Relaxed crystal structures

Nb4VCo3N (R-3m), relaxed in PBEsol:
{"group": "R-3m", "cell": {"a": 7.907, "c": 19.44}, "sites": [["Co", "3a", 0, 0, 0], ["V", "9d", 0.5, 0, 0.5], ["N", "9e", 0.5, 0, 0], ["Co", "6c", 0, 0, 0.2016], ["Co", "18h", 0.1022, 0.8978, 0.0984], ["Nb", "18h", 0.2048, 0.7952, 0.2266], ["Nb", "18h", 0.7986, 0.2014, 0.0238]]}

NbVCo (Imma), relaxed in PBEsol:
{"group": "Imma", "cell": {"a": 4.956, "b": 4.778, "c": 6.8}, "sites": [["V", "4a", 0, 0, 0], ["Co", "4c", 0.25, 0.25, 0.25], ["Nb", "4e", 0, 0.25, 0.627]]}

NbVCo (P4122), relaxed in PBEsol:
{"group": "P4_122", "cell": {"a": 4.836, "c": 6.89}, "sites": [["V", "4a", 0, 0.2604, 0], ["Co", "4b", 0.5, 0.2446, 0], ["Nb", "4c", 0.2557, 0.2557, 0.375]]}

Nb3Fe2Co4Al3 (P-3m1), relaxed in PBEsol:
{"group": "P-3m1", "cell": {"a": 4.158, "c": 10.181}, "sites": [["Al", "1a", 0, 0, 0], ["Al", "2d", "1/3", "2/3", 0.3335], ["Nb", "1b", 0, 0, 0.5], ["Nb", "2d", "1/3", "2/3", 0.8325], ["Fe", "2c", 0, 0, 0.2504], ["Co", "2d", "1/3", "2/3", 0.0846], ["Co", "2d", "1/3", "2/3", 0.5842]]}
